Relaxed point defects in Mg6NaLi2Ga3Te12 (Pmn21)

Each is one defect in a periodic cell, named by the atoms that it adds and removes. Nearby atoms may have rearranged, and its site needn't be the most stable one. Unless it was free, the lattice is the bulk crystal's, which may come from another functional.

One Te vacancy (Ga12Li8Mg24Na4Te47, charge +2), relaxed in r2SCAN+rVV10:
95
Lattice="0 7.6835 -7.326 0 7.6835 7.326 27.5288 0 0" pbc="T T T"
Te 13.764 6.158 -4.739
Te 4.69 6.262 -4.724
Te 22.837 6.263 -4.727
Te 9.128 6.624 -4.633
Te 18.401 6.625 -4.635
Te 2.227 9.909 -4.588
Te 25.303 9.91 -4.591
Te 11.121 10.3 -4.607
Te 16.407 10.3 -4.607
Te 6.815 10.242 -4.498
Te 20.715 10.244 -4.501
Te -0.001 6.418 -4.318
Na 13.764 9.024 -3.834
Mg 7.015 5.122 -3.677
Mg 20.514 5.123 -3.68
Mg 11.375 5.257 -3.691
Mg 16.154 5.258 -3.692
Li 4.646 8.751 -3.689
Li 22.885 8.752 -3.692
Ga 9.043 9.06 -3.674
Ga 18.487 9.061 -3.677
Mg 2.429 5.174 -3.633
Mg 25.098 5.174 -3.635
Ga 0 8.944 -3.565
Te 9.168 1.349 -1.063
Te 18.362 1.35 -1.065
Te 0 1.594 -1.059
Te 9.167 9.042 -1.061
Te 18.363 9.044 -1.063
Te 0 9.253 -0.978
Te 4.699 1.1 -0.894
Te 22.831 1.103 -0.895
Te 2.641 5.1 -0.853
Te 24.888 5.101 -0.856
Te 6.972 5.178 -0.874
Te 11.567 5.218 -0.918
Te 15.963 5.219 -0.919
Te 20.557 5.179 -0.878
Te 4.657 8.8 -0.921
Te 22.874 8.801 -0.923
Te 2.604 12.831 -0.945
Te 6.938 12.85 -0.902
Te 24.925 12.832 -0.946
Te 11.567 12.904 -0.903
Te 15.963 12.904 -0.904
Te 20.594 12.851 -0.906
Te 13.765 1.184 -0.771
Te 13.765 8.862 -0.778
Na 0 6.348 -0.248
Mg 11.458 2.57 -0.053
Mg 16.072 2.571 -0.054
Li 9.291 6.512 -0.06
Li 18.239 6.513 -0.063
Mg 2.441 10.207 -0.055
Mg 25.089 10.208 -0.055
Na 0 14.065 -0.062
Li 9.262 14.179 -0.059
Li 18.268 14.179 -0.062
Mg 2.482 2.466 -0.035
Mg 6.936 2.537 0.035
Mg 20.594 2.539 0.032
Mg 25.048 2.468 -0.036
Ga 4.814 6.33 -0.04
Ga 13.765 6.345 -0.028
Ga 22.716 6.331 -0.043
Mg 6.92 10.21 0.011
Mg 20.611 10.212 0.008
Mg 11.466 10.255 -0.042
Mg 16.063 10.255 -0.043
Ga 4.795 14.003 -0.014
Ga 13.765 14.037 -0.015
Ga 22.735 14.006 -0.017
Te 13.764 6.139 2.578
Te 4.687 6.41 2.592
Te 22.844 6.411 2.589
Te 9.214 6.625 2.687
Te 18.315 6.627 2.684
Te 11.157 10.328 2.731
Te 16.372 10.329 2.73
Te 2.282 10.167 2.767
Te 6.86 10.174 2.796
Te 20.669 10.175 2.794
Te 25.248 10.167 2.766
Na 13.765 8.997 3.507
Mg 7.042 5.229 3.613
Mg 20.487 5.232 3.608
Ga 9.091 9.057 3.642
Ga 18.439 9.059 3.64
Mg 11.405 5.208 3.654
Mg 16.124 5.209 3.653
Li 4.641 8.886 3.731
Li 22.888 8.886 3.729
Mg 3.204 4.52 3.805
Mg 24.324 4.52 3.805
Ga 0.001 9.799 3.793

One Te vacancy (Ga12Li8Mg24Na4Te47, charge -2), relaxed in r2SCAN+rVV10:
95
Lattice="0 7.6835 -7.326 0 7.6835 7.326 27.5288 0 0" pbc="T T T"
Te 4.694 6.271 -4.816
Te 22.931 6.292 -4.698
Te 6.534 10.304 -4.708
Te 13.711 6.15 -4.631
Te 18.368 6.555 -4.56
Te 2.241 10.096 -4.634
Te 25.317 10.131 -4.564
Te 9.12 6.669 -4.546
Te 16.292 10.239 -4.523
Te 20.638 10.163 -4.507
Te 0.034 6.477 -4.424
Te 10.803 10.264 -4.347
Mg 2.425 5.112 -3.754
Mg 7.032 5.089 -3.795
Na 13.493 9.06 -3.793
Mg 20.601 5.147 -3.664
Mg 25.253 5.09 -3.703
Li 4.552 8.797 -3.714
Li 22.973 8.86 -3.693
Ga 0.041 9.025 -3.709
Mg 11.255 5.214 -3.643
Mg 16.075 5.197 -3.635
Ga 18.414 9.022 -3.644
Ga 8.533 9.046 -3.08
Te 0.077 1.622 -1.092
Te 0.096 9.254 -1.089
Te 9.132 1.332 -1.031
Te 18.307 1.397 -1.027
Te 2.734 5.093 -0.975
Te 7.06 5.249 -0.956
Te 4.936 8.839 -0.974
Te 18.308 9.073 -1.012
Te 2.689 12.742 -0.998
Te 7.079 12.727 -0.968
Te 22.896 1.116 -0.909
Te 24.963 5.114 -0.91
Te 20.622 5.189 -0.851
Te 22.906 8.811 -0.907
Te 24.979 12.798 -0.907
Te 11.462 5.266 -0.823
Te 15.913 5.257 -0.849
Te 11.488 12.75 -0.814
Te 15.916 12.933 -0.839
Te 20.623 12.873 -0.849
Te 13.549 8.908 -0.683
Te 13.597 1.263 -0.55
Mg 7.693 9.96 -0.318
Na 0.119 6.37 -0.154
Na 0.126 14.102 -0.17
Mg 2.591 2.448 -0.096
Mg 6.861 2.585 -0.073
Ga 4.871 6.382 -0.097
Li 9.262 6.847 -0.088
Mg 2.622 10.117 -0.118
Ga 4.894 13.906 -0.129
Mg 20.632 2.52 0.009
Mg 25.182 2.478 -0.029
Mg 15.962 2.596 0.011
Ga 22.83 6.336 -0.012
Ga 13.666 6.396 0.029
Li 18.257 6.502 -0.019
Mg 10.882 10.058 0.028
Mg 20.634 10.206 0.01
Mg 25.213 10.156 -0.033
Mg 15.906 10.25 -0.048
Ga 22.837 14.007 -0.009
Li 9.236 14.162 0.042
Li 18.254 14.185 -0.025
Ga 13.615 14.02 0.063
Mg 11.231 2.651 0.248
Te 4.645 6.443 2.531
Te 22.924 6.301 2.625
Te 6.973 10.176 2.566
Te 13.719 6.088 2.65
Te 9.166 6.637 2.677
Te 2.227 10.151 2.678
Te 18.37 6.56 2.767
Te 25.348 10.108 2.76
Te 20.647 10.164 2.819
Te 11.247 10.277 2.826
Te 16.296 10.255 2.756
Te 0.063 6.461 2.919
Mg 6.937 5.166 3.544
Li 4.675 8.979 3.49
Mg 2.479 5.076 3.552
Mg 25.251 5.111 3.623
Li 22.987 8.864 3.632
Ga 0.071 9.004 3.623
Mg 11.285 5.15 3.72
Mg 20.601 5.146 3.665
Mg 16.097 5.184 3.71
Na 13.721 8.909 3.74
Ga 18.41 9.036 3.66
Ga 9.088 9.079 3.667
Te 4.738 8.7 6.236

One Te vacancy (Ga12Li8Mg24Na4Te47, charge +1, atomic moments summing to 0.5 μB), relaxed in r2SCAN+rVV10:
95
Lattice="0 7.6835 -7.326 0 7.6835 7.326 27.5288 0 0" pbc="T T T"
Te 13.764 6.171 -4.74
Te 4.674 6.285 -4.72
Te 22.856 6.285 -4.722
Te 9.132 6.627 -4.632
Te 18.397 6.628 -4.632
Te 2.229 9.911 -4.565
Te 25.3 9.912 -4.566
Te 11.137 10.304 -4.607
Te 16.392 10.304 -4.607
Te 6.837 10.238 -4.513
Te 20.694 10.239 -4.515
Te 0.001 6.34 -4.189
Na 13.764 9.032 -3.82
Mg 2.462 4.969 -3.71
Mg 25.067 4.97 -3.71
Mg 6.982 5.144 -3.682
Mg 20.547 5.145 -3.683
Mg 11.371 5.263 -3.697
Mg 16.158 5.263 -3.697
Li 4.636 8.771 -3.692
Li 22.893 8.771 -3.692
Ga 9.042 9.068 -3.682
Ga 18.487 9.069 -3.683
Ga 0 8.91 -3.551
Te 9.166 1.355 -1.067
Te 18.363 1.356 -1.067
Te 0 1.462 -1.089
Te 9.167 9.056 -1.064
Te 18.362 9.057 -1.066
Te 0.001 9.291 -0.976
Te 4.666 1.113 -0.881
Te 22.864 1.114 -0.882
Te 2.66 5.037 -0.9
Te 24.869 5.037 -0.9
Te 6.978 5.178 -0.879
Te 11.565 5.233 -0.92
Te 15.965 5.233 -0.921
Te 20.552 5.18 -0.88
Te 4.658 8.774 -0.936
Te 22.871 8.775 -0.937
Te 2.603 12.819 -0.911
Te 24.927 12.821 -0.912
Te 6.933 12.852 -0.905
Te 11.568 12.918 -0.909
Te 15.962 12.918 -0.909
Te 20.596 12.853 -0.906
Te 13.765 1.203 -0.769
Te 13.765 8.877 -0.771
Na 0 6.346 -0.449
Mg 11.446 2.582 -0.054
Mg 16.084 2.582 -0.055
Ga 4.78 6.3 -0.053
Ga 22.75 6.301 -0.054
Li 9.272 6.523 -0.063
Li 18.258 6.523 -0.064
Li 9.243 14.181 -0.063
Li 18.287 14.182 -0.064
Mg 2.366 2.419 -0.016
Mg 25.164 2.419 -0.016
Mg 6.901 2.535 0.011
Mg 20.628 2.536 0.01
Ga 13.765 6.356 -0.03
Mg 2.45 10.189 0
Mg 6.886 10.206 -0.004
Mg 20.643 10.207 -0.005
Mg 25.08 10.19 0
Mg 11.456 10.268 -0.043
Mg 16.073 10.268 -0.044
Ga 4.779 14.018 -0.011
Ga 22.751 14.019 -0.013
Ga 13.765 14.052 -0.02
Na 0.001 14.037 0.074
Te 13.764 6.143 2.577
Te 4.677 6.393 2.587
Te 22.852 6.394 2.587
Te 9.201 6.634 2.688
Te 18.329 6.634 2.687
Te 2.289 9.998 2.747
Te 25.24 9.999 2.746
Te 11.171 10.33 2.732
Te 16.359 10.331 2.731
Te 6.871 10.187 2.79
Te 20.659 10.188 2.789
Na 13.765 9 3.514
Mg 7.014 5.227 3.613
Mg 11.392 5.22 3.643
Mg 16.138 5.22 3.642
Mg 20.516 5.227 3.611
Ga 9.083 9.072 3.636
Ga 18.447 9.073 3.636
Li 4.635 8.897 3.731
Li 22.894 8.897 3.73
Mg 3.097 4.569 3.806
Mg 24.433 4.57 3.805
Ga 0 10.528 3.979

One Te vacancy (Ga12Li8Mg24Na4Te47, charge -1, atomic moments summing to 0.3 μB), relaxed in r2SCAN+rVV10:
95
Lattice="0 7.6835 -7.326 0 7.6835 7.326 27.5288 0 0" pbc="T T T"
Te 4.688 6.282 -4.813
Te 22.923 6.293 -4.702
Te 13.705 6.138 -4.631
Te 18.367 6.557 -4.553
Te 2.232 10.11 -4.644
Te 25.33 10.125 -4.573
Te 6.691 10.247 -4.595
Te 16.307 10.249 -4.519
Te 20.639 10.161 -4.499
Te 0.034 6.477 -4.436
Te 9.104 6.732 -4.435
Te 10.88 10.272 -4.322
Mg 2.403 5.101 -3.776
Mg 7.003 5.092 -3.78
Li 4.543 8.824 -3.76
Na 13.578 9.052 -3.8
Mg 20.606 5.145 -3.651
Mg 25.24 5.093 -3.708
Li 22.979 8.857 -3.693
Ga 0.035 9.014 -3.716
Mg 11.258 5.229 -3.629
Mg 16.097 5.188 -3.637
Ga 18.429 9.021 -3.633
Ga 8.691 9.115 -2.994
Te 9.135 1.347 -1.062
Te 0.06 1.598 -1.112
Te 0.094 9.255 -1.102
Te 18.308 1.387 -1.022
Te 2.716 5.077 -0.994
Te 4.888 8.801 -1.009
Te 18.298 9.073 -1.003
Te 2.707 12.741 -1.006
Te 7.085 12.791 -0.965
Te 22.886 1.111 -0.913
Te 24.952 5.11 -0.919
Te 7.016 5.182 -0.944
Te 22.893 8.804 -0.911
Te 24.962 12.794 -0.915
Te 11.479 5.227 -0.817
Te 15.903 5.244 -0.849
Te 20.611 5.187 -0.841
Te 11.465 12.866 -0.821
Te 15.89 12.929 -0.839
Te 20.61 12.867 -0.841
Te 13.571 8.888 -0.714
Te 13.607 1.232 -0.565
Mg 7.479 10.017 -0.392
Na 0.104 6.372 -0.167
Na 0.112 14.077 -0.181
Mg 2.537 2.433 -0.109
Ga 4.832 6.346 -0.1
Li 9.225 6.706 -0.126
Mg 2.589 10.118 -0.115
Ga 4.868 13.925 -0.116
Mg 6.876 2.539 0.003
Mg 20.636 2.52 0.017
Mg 25.167 2.476 -0.039
Mg 15.986 2.58 0.02
Ga 22.823 6.333 -0.012
Ga 13.677 6.373 0.037
Li 18.261 6.501 -0.008
Mg 11.096 10.18 -0.001
Mg 15.93 10.249 -0.023
Mg 20.635 10.203 0.018
Mg 25.196 10.154 -0.05
Ga 22.825 14.006 -0.009
Li 18.258 14.183 -0.011
Ga 13.651 14.024 0.082
Li 9.209 14.23 0.123
Mg 11.252 2.611 0.24
Te 4.647 6.403 2.528
Te 6.977 10.181 2.51
Te 22.92 6.299 2.621
Te 9.158 6.637 2.648
Te 13.723 6.119 2.654
Te 2.245 10.131 2.678
Te 25.35 10.116 2.742
Te 18.372 6.56 2.773
Te 16.295 10.246 2.769
Te 20.643 10.165 2.826
Te 11.207 10.297 2.79
Te 0.047 6.466 2.901
Mg 2.431 5.087 3.542
Mg 6.935 5.173 3.547
Li 4.678 8.953 3.492
Mg 25.237 5.105 3.621
Li 22.989 8.861 3.63
Ga 0.056 9.005 3.605
Ga 9.065 9.072 3.632
Mg 20.609 5.143 3.676
Mg 11.303 5.195 3.701
Mg 16.111 5.192 3.702
Na 13.71 8.943 3.718
Ga 18.424 9.031 3.67
Te 4.746 8.716 6.265

One Na vacancy (Ga12Li8Mg24Na3Te48, charge -1), relaxed in r2SCAN+rVV10:
95
Lattice="0 7.6835 -7.326 0 7.6835 7.326 27.5288 0 0" pbc="T T T"
Te 13.765 6.098 -4.72
Te 4.585 6.329 -4.725
Te 22.944 6.328 -4.725
Te 0 6.574 -4.676
Te 9.097 6.567 -4.588
Te 18.433 6.566 -4.588
Te 2.189 10.195 -4.568
Te 25.339 10.194 -4.566
Te 11.145 10.258 -4.568
Te 16.384 10.257 -4.569
Te 6.821 10.182 -4.527
Te 20.708 10.181 -4.528
Mg 2.224 5.169 -3.778
Mg 25.305 5.169 -3.78
Na 13.765 8.966 -3.784
Mg 11.341 5.201 -3.683
Mg 16.188 5.2 -3.683
Li 4.472 8.871 -3.702
Li 23.056 8.869 -3.702
Ga 0 8.994 -3.709
Ga 9.007 9.031 -3.678
Ga 18.522 9.031 -3.678
Mg 6.844 5.16 -3.648
Mg 20.685 5.159 -3.649
Te 0 9.208 -1.094
Te 0 1.189 -1.008
Te 9.119 1.37 -1.043
Te 18.409 1.368 -1.044
Te 2.566 5.042 -0.989
Te 24.963 5.039 -0.99
Te 9.123 9.054 -1.046
Te 18.406 9.053 -1.046
Te 4.596 1.113 -0.929
Te 22.933 1.112 -0.93
Te 11.55 5.225 -0.892
Te 15.978 5.225 -0.892
Te 4.557 8.803 -0.921
Te 22.973 8.8 -0.922
Te 6.826 12.857 -0.87
Te 11.546 12.913 -0.89
Te 15.983 12.913 -0.89
Te 20.704 12.856 -0.87
Te 6.858 5.208 -0.845
Te 20.67 5.206 -0.846
Te 2.359 12.929 -0.812
Te 25.169 12.927 -0.812
Te 13.764 1.19 -0.725
Te 13.764 8.874 -0.724
Na 0 6.373 -0.178
Mg 2.271 2.425 -0.043
Mg 25.257 2.423 -0.042
Mg 6.792 2.539 -0.011
Mg 20.737 2.537 -0.012
Mg 11.415 2.563 -0.025
Mg 16.114 2.562 -0.026
Ga 4.612 6.329 -0.012
Ga 13.764 6.338 -0.006
Ga 22.917 6.327 -0.013
Li 9.183 6.498 -0.032
Li 18.345 6.497 -0.033
Mg 6.789 10.204 -0.014
Mg 16.114 10.25 -0.026
Mg 20.741 10.202 -0.016
Mg 2.324 10.274 -0.023
Mg 11.415 10.25 -0.025
Mg 25.205 10.273 -0.023
Ga 4.587 14.001 -0.041
Ga 13.764 14.022 -0.007
Ga 22.942 14 -0.042
Li 9.148 14.168 -0.044
Li 18.382 14.166 -0.045
Te 13.764 6.097 2.606
Te 4.546 6.316 2.62
Te 22.983 6.313 2.618
Te 9.097 6.57 2.743
Te 18.428 6.569 2.742
Te 0 6.514 2.819
Te 2.173 10.163 2.775
Te 6.823 10.186 2.798
Te 20.707 10.185 2.796
Te 25.354 10.162 2.776
Te 11.146 10.257 2.758
Te 16.383 10.256 2.757
Na 13.764 8.965 3.542
Mg 11.341 5.2 3.647
Mg 16.186 5.199 3.647
Li 4.479 8.878 3.631
Li 23.049 8.874 3.631
Mg 2.243 5.135 3.734
Mg 25.286 5.134 3.734
Mg 6.84 5.159 3.66
Mg 20.687 5.159 3.659
Ga 0 8.993 3.72
Ga 9.007 9.035 3.652
Ga 18.522 9.034 3.651

One Li vacancy (Ga12Li7Mg24Na4Te48, charge -1), relaxed in r2SCAN+rVV10:
95
Lattice="0 7.6835 -7.326 0 7.6835 7.326 27.5288 0 0" pbc="T T T"
Te 9.12 6.633 -4.76
Te 13.747 6.088 -4.736
Te 4.637 6.317 -4.723
Te 22.916 6.32 -4.706
Te 18.391 6.568 -4.586
Te 2.217 10.141 -4.564
Te 25.325 10.143 -4.554
Te 11.126 10.304 -4.586
Te 16.359 10.263 -4.578
Te 6.858 10.21 -4.528
Te 20.679 10.179 -4.513
Te 0.021 6.493 -4.389
Na 13.707 8.958 -3.827
Mg 2.381 5.115 -3.679
Mg 25.218 5.12 -3.692
Mg 6.993 5.194 -3.708
Mg 11.275 5.242 -3.733
Mg 16.125 5.199 -3.668
Mg 20.611 5.154 -3.659
Li 4.59 8.863 -3.709
Li 22.993 8.87 -3.694
Ga 0.019 9.027 -3.67
Ga 9.039 8.993 -3.682
Ga 18.466 9.029 -3.673
Te 0.018 1.586 -1.061
Te 9.155 9.031 -1.052
Te 0.011 9.26 -1.059
Te 9.15 1.156 -1.032
Te 18.366 1.365 -1.045
Te 18.367 9.042 -1.043
Te 4.672 1.093 -0.93
Te 22.888 1.111 -0.925
Te 2.64 5.107 -0.899
Te 24.925 5.107 -0.907
Te 6.955 5.151 -0.89
Te 11.534 5.19 -0.933
Te 15.946 5.225 -0.885
Te 20.604 5.183 -0.852
Te 4.68 8.783 -0.934
Te 22.886 8.794 -0.924
Te 2.632 12.784 -0.917
Te 24.929 12.79 -0.908
Te 15.961 12.9 -0.9
Te 20.604 12.868 -0.851
Te 13.723 8.864 -0.753
Te 7.029 12.921 -0.81
Te 11.46 12.974 -0.839
Te 13.74 1.176 -0.716
Mg 11.339 2.523 -0.051
Na 0.03 6.397 -0.12
Na 0.035 14.081 -0.122
Mg 2.46 2.477 -0.028
Mg 6.956 2.482 -0.013
Mg 20.657 2.526 0.01
Mg 25.14 2.481 -0.015
Mg 16.046 2.562 -0.037
Ga 4.793 6.323 -0.011
Ga 13.704 6.334 -0.011
Ga 22.802 6.333 -0.008
Li 9.232 6.498 -0.035
Li 18.272 6.493 -0.032
Mg 2.45 10.161 -0.036
Mg 16.043 10.241 -0.046
Mg 20.655 10.211 0.01
Mg 25.138 10.166 -0.013
Mg 6.896 10.273 -0.009
Mg 11.403 10.317 -0.036
Ga 4.803 13.982 -0.035
Ga 13.703 13.988 -0.033
Ga 22.805 14.016 -0.01
Li 18.272 14.18 -0.031
Te 13.729 6.108 2.602
Te 4.654 6.321 2.617
Te 22.915 6.319 2.622
Te 9.121 6.592 2.706
Te 18.394 6.569 2.735
Te 16.355 10.261 2.743
Te 2.218 10.143 2.757
Te 25.325 10.144 2.773
Te 6.859 10.207 2.8
Te 20.678 10.18 2.813
Te 11.137 10.281 2.751
Te 0.017 6.496 2.933
Mg 2.375 5.117 3.635
Mg 25.218 5.119 3.634
Mg 16.125 5.203 3.646
Li 4.588 8.876 3.634
Li 22.992 8.871 3.632
Na 13.712 8.973 3.563
Ga 18.464 9.03 3.65
Mg 6.952 5.155 3.734
Mg 11.315 5.21 3.718
Mg 20.61 5.153 3.669
Ga 0.021 9.03 3.654
Ga 9.037 9.036 3.702

One Mg vacancy (Ga12Li8Mg23Na4Te48, charge -2), loosely relaxed in r2SCAN+rVV10:
95
Lattice="0 7.6835 -7.326 0 7.6835 7.326 27.5288 0 0" pbc="T T T"
Te 13.75 6.097 -4.714
Te 22.95 6.325 -4.698
Te 4.579 6.39 -4.748
Te 9.088 6.58 -4.594
Te 18.414 6.569 -4.571
Te 2.179 10.156 -4.615
Te 25.3 10.158 -4.574
Te 11.119 10.263 -4.566
Te 16.362 10.256 -4.559
Te 6.788 10.188 -4.531
Te 20.688 10.183 -4.513
Te 0.02 6.545 -4.404
Mg 2.326 5.026 -3.76
Na 13.722 8.969 -3.781
Mg 25.295 5.097 -3.72
Mg 6.801 5.161 -3.682
Mg 11.303 5.202 -3.688
Mg 16.164 5.2 -3.673
Mg 20.677 5.16 -3.653
Li 23.044 8.874 -3.681
Ga 8.959 9.039 -3.675
Ga 18.502 9.037 -3.664
Ga 27.525 9.067 -3.585
Li 4.441 8.875 -3.533
Te 9.093 1.372 -1.053
Te 0.186 9.564 -1.078
Te 4.58 1.104 -1.03
Te 0.002 1.392 -1.018
Te 18.386 1.373 -1.037
Te 2.612 5.068 -0.981
Te 9.072 9.063 -1.047
Te 18.397 9.059 -1.031
Te 22.93 1.135 -0.921
Te 6.915 5.166 -0.89
Te 11.551 5.23 -0.894
Te 15.982 5.232 -0.882
Te 20.676 5.184 -0.853
Te 25.074 5.172 -0.903
Te 22.946 8.791 -0.912
Te 2.807 12.45 -0.875
Te 24.964 12.77 -0.888
Te 11.558 12.905 -0.897
Te 15.983 12.911 -0.884
Te 4.399 8.837 -0.798
Te 6.961 12.884 -0.847
Te 20.649 12.884 -0.848
Te 13.744 1.192 -0.715
Te 13.738 8.88 -0.713
Ga 4.701 6.404 -0.075
Na 0.212 6.72 -0.139
Mg 6.655 10.201 -0.085
Na 0.259 13.834 -0.146
Ga 4.651 14.007 -0.087
Mg 2.361 2.489 -0.044
Mg 6.734 2.531 -0.029
Mg 20.719 2.528 -0.001
Mg 25.232 2.519 -0.02
Mg 11.365 2.566 -0.021
Mg 16.085 2.567 -0.02
Ga 13.752 6.341 -0.001
Ga 22.919 6.323 -0.012
Li 9.155 6.507 -0.049
Li 18.357 6.492 -0.032
Mg 25.277 10.116 -0.01
Mg 11.351 10.245 -0.018
Mg 16.087 10.246 -0.024
Mg 20.741 10.22 -0.008
Ga 13.755 14.018 -0.003
Ga 22.89 14.032 -0.008
Li 9.197 14.197 -0.03
Li 18.339 14.179 -0.025
Te 2.044 10.187 2.509
Te 13.753 6.094 2.612
Te 4.589 6.31 2.589
Te 22.966 6.303 2.623
Te 9.085 6.584 2.723
Te 18.419 6.568 2.749
Te 25.302 10.115 2.798
Te 6.796 10.192 2.76
Te 20.688 10.183 2.806
Te 11.125 10.259 2.764
Te 16.361 10.255 2.764
Te 0.06 6.496 2.932
Li 4.313 8.92 3.481
Na 13.728 8.966 3.546
Mg 11.3 5.209 3.635
Li 23.031 8.854 3.636
Ga 8.949 9.048 3.638
Mg 25.31 5.108 3.651
Mg 6.824 5.166 3.7
Mg 16.169 5.201 3.653
Mg 20.681 5.162 3.679
Ga 18.502 9.037 3.655
Ga 0.081 9.055 3.68
Mg 2.365 5.071 3.752

One Mg vacancy (Ga12Li8Mg23Na4Te48, charge -1, atomic moments summing to 0.6 μB), relaxed in r2SCAN+rVV10:
95
Lattice="0 7.6835 -7.326 0 7.6835 7.326 27.5288 0 0" pbc="T T T"
Te 13.755 6.099 -4.718
Te 22.958 6.323 -4.696
Te 4.576 6.355 -4.733
Te 9.081 6.578 -4.589
Te 18.419 6.567 -4.572
Te 2.18 10.137 -4.636
Te 25.314 10.151 -4.573
Te 11.101 10.272 -4.569
Te 16.366 10.251 -4.56
Te 6.775 10.193 -4.538
Te 20.694 10.181 -4.51
Te 0.024 6.53 -4.393
Na 13.725 8.971 -3.784
Mg 2.316 5.018 -3.745
Mg 25.274 5.093 -3.704
Mg 6.826 5.167 -3.668
Mg 11.325 5.211 -3.681
Mg 16.17 5.195 -3.672
Mg 20.67 5.155 -3.657
Li 4.442 8.896 -3.653
Li 23.03 8.872 -3.677
Ga 8.965 9.04 -3.681
Ga 18.501 9.032 -3.663
Ga 27.515 9.058 -3.593
Te 9.079 9.039 -1.05
Te 0.228 9.534 -1.081
Te 0.011 1.401 -1.034
Te 9.067 1.421 -1.048
Te 18.39 1.373 -1.038
Te 2.563 5.089 -0.956
Te 18.406 9.058 -1.032
Te 22.935 1.123 -0.922
Te 6.809 5.229 -0.866
Te 11.545 5.23 -0.892
Te 15.978 5.233 -0.883
Te 20.682 5.181 -0.854
Te 25.067 5.157 -0.896
Te 22.963 8.791 -0.909
Te 4.471 8.913 -0.896
Te 2.794 12.428 -0.889
Te 24.966 12.764 -0.896
Te 6.991 12.878 -0.866
Te 11.545 12.916 -0.893
Te 15.981 12.912 -0.886
Te 20.657 12.877 -0.845
Te 13.742 1.191 -0.719
Te 13.742 8.883 -0.718
Mg 2.355 2.471 -0.055
Li 9.157 6.48 -0.05
Na 0.129 6.696 -0.119
Na 0.19 13.846 -0.118
Mg 6.705 2.535 -0.031
Mg 20.714 2.523 0.006
Mg 25.213 2.507 -0.026
Mg 11.387 2.571 -0.024
Mg 16.088 2.57 -0.019
Ga 13.757 6.346 -0.002
Ga 22.903 6.324 -0.012
Ga 4.599 6.431 -0.008
Li 18.358 6.493 -0.033
Mg 25.285 10.113 -0.029
Mg 6.754 10.222 -0.029
Mg 11.372 10.249 -0.032
Mg 16.096 10.249 -0.02
Mg 20.739 10.213 -0.002
Ga 4.725 13.935 -0.044
Ga 13.761 14.02 -0.004
Ga 22.879 14.024 -0.002
Li 9.227 14.236 -0.026
Li 18.34 14.182 -0.023
Te 2.084 10.175 2.496
Te 13.755 6.096 2.61
Te 22.963 6.309 2.622
Te 4.576 6.362 2.625
Te 9.088 6.595 2.725
Te 18.425 6.567 2.746
Te 25.336 10.115 2.782
Te 6.778 10.195 2.793
Te 20.695 10.18 2.809
Te 11.105 10.275 2.751
Te 16.364 10.251 2.765
Te 0.066 6.485 2.957
Li 4.347 8.957 3.53
Na 13.725 8.97 3.54
Mg 25.277 5.108 3.647
Mg 11.321 5.215 3.643
Li 23.026 8.86 3.634
Ga 8.965 9.055 3.645
Mg 2.357 5.04 3.68
Mg 6.852 5.172 3.664
Mg 16.176 5.197 3.651
Mg 20.671 5.157 3.679
Ga 18.501 9.032 3.657
Ga 0.087 9.058 3.667
Te 4.551 8.717 6.315

One Ga vacancy (Ga11Li8Mg24Na4Te48, charge -3), relaxed in r2SCAN+rVV10:
95
Lattice="0 7.6835 -7.326 0 7.6835 7.326 27.5288 0 0" pbc="T T T"
Te 13.765 6.086 -4.705
Te 4.56 6.265 -4.732
Te 22.969 6.265 -4.733
Te 9.111 6.579 -4.573
Te 18.418 6.579 -4.576
Te 2.272 10.078 -4.615
Te 25.257 10.077 -4.614
Te 11.175 10.266 -4.557
Te 16.354 10.266 -4.557
Te 6.794 10.145 -4.503
Te 20.735 10.145 -4.504
Te 0 6.579 -4.126
Mg 2.157 5.053 -3.752
Mg 25.372 5.053 -3.752
Na 13.765 8.947 -3.757
Mg 11.327 5.197 -3.675
Mg 16.203 5.197 -3.676
Li 4.403 8.825 -3.7
Li 23.126 8.825 -3.701
Ga 9 9.058 -3.678
Ga 18.53 9.058 -3.68
Mg 6.821 5.181 -3.638
Mg 20.707 5.182 -3.639
Te 0.001 9.726 -1.351
Te 4.642 1.116 -0.977
Te 22.888 1.116 -0.977
Te 0 1.446 -1.046
Te 9.127 1.384 -1.023
Te 18.402 1.384 -1.025
Te 24.929 5.096 -0.95
Te 9.13 9.058 -1.037
Te 18.401 9.058 -1.039
Te 2.597 12.78 -0.953
Te 24.934 12.781 -0.952
Te 2.6 5.096 -0.95
Te 11.554 5.236 -0.882
Te 15.976 5.236 -0.882
Te 4.564 8.809 -0.904
Te 22.967 8.809 -0.905
Te 6.919 12.87 -0.863
Te 11.551 12.916 -0.879
Te 15.978 12.916 -0.879
Te 20.611 12.869 -0.865
Te 6.908 5.206 -0.842
Te 20.621 5.206 -0.843
Te 13.765 1.193 -0.704
Na 0 6.802 -0.747
Te 13.765 8.89 -0.697
Mg 6.76 2.553 0.009
Mg 11.41 2.573 -0.011
Mg 16.119 2.573 -0.012
Mg 20.769 2.554 0.008
Ga 4.641 6.348 0.006
Ga 13.765 6.348 0.007
Ga 22.889 6.348 0.005
Li 9.174 6.51 -0.015
Li 18.355 6.511 -0.016
Mg 6.76 10.218 -0.031
Mg 20.771 10.218 -0.032
Mg 11.397 10.254 -0.003
Mg 16.133 10.254 -0.004
Ga 4.649 14.029 -0.04
Ga 13.765 14.019 0.008
Ga 22.881 14.029 -0.041
Li 9.167 14.189 -0.022
Li 18.363 14.189 -0.024
Mg 2.376 2.509 0.06
Mg 25.153 2.509 0.061
Mg 2.21 10.168 0.053
Mg 25.32 10.169 0.051
Na 0.002 14.007 0.231
Te 13.765 6.119 2.624
Te 4.58 6.346 2.631
Te 22.951 6.347 2.63
Te 0.001 6.459 2.675
Te 9.096 6.562 2.76
Te 18.433 6.563 2.76
Te 2.216 10.059 2.82
Te 25.313 10.059 2.818
Te 6.861 10.207 2.792
Te 11.159 10.249 2.78
Te 16.37 10.249 2.779
Te 20.669 10.208 2.791
Mg 2.244 4.943 3.533
Mg 25.287 4.944 3.533
Li 4.533 8.866 3.616
Li 22.997 8.866 3.616
Na 13.765 8.978 3.568
Mg 6.799 5.133 3.675
Mg 20.731 5.134 3.673
Mg 11.335 5.206 3.652
Mg 16.194 5.207 3.652
Ga 0 8.879 3.684
Ga 8.999 9.03 3.669
Ga 18.531 9.031 3.668
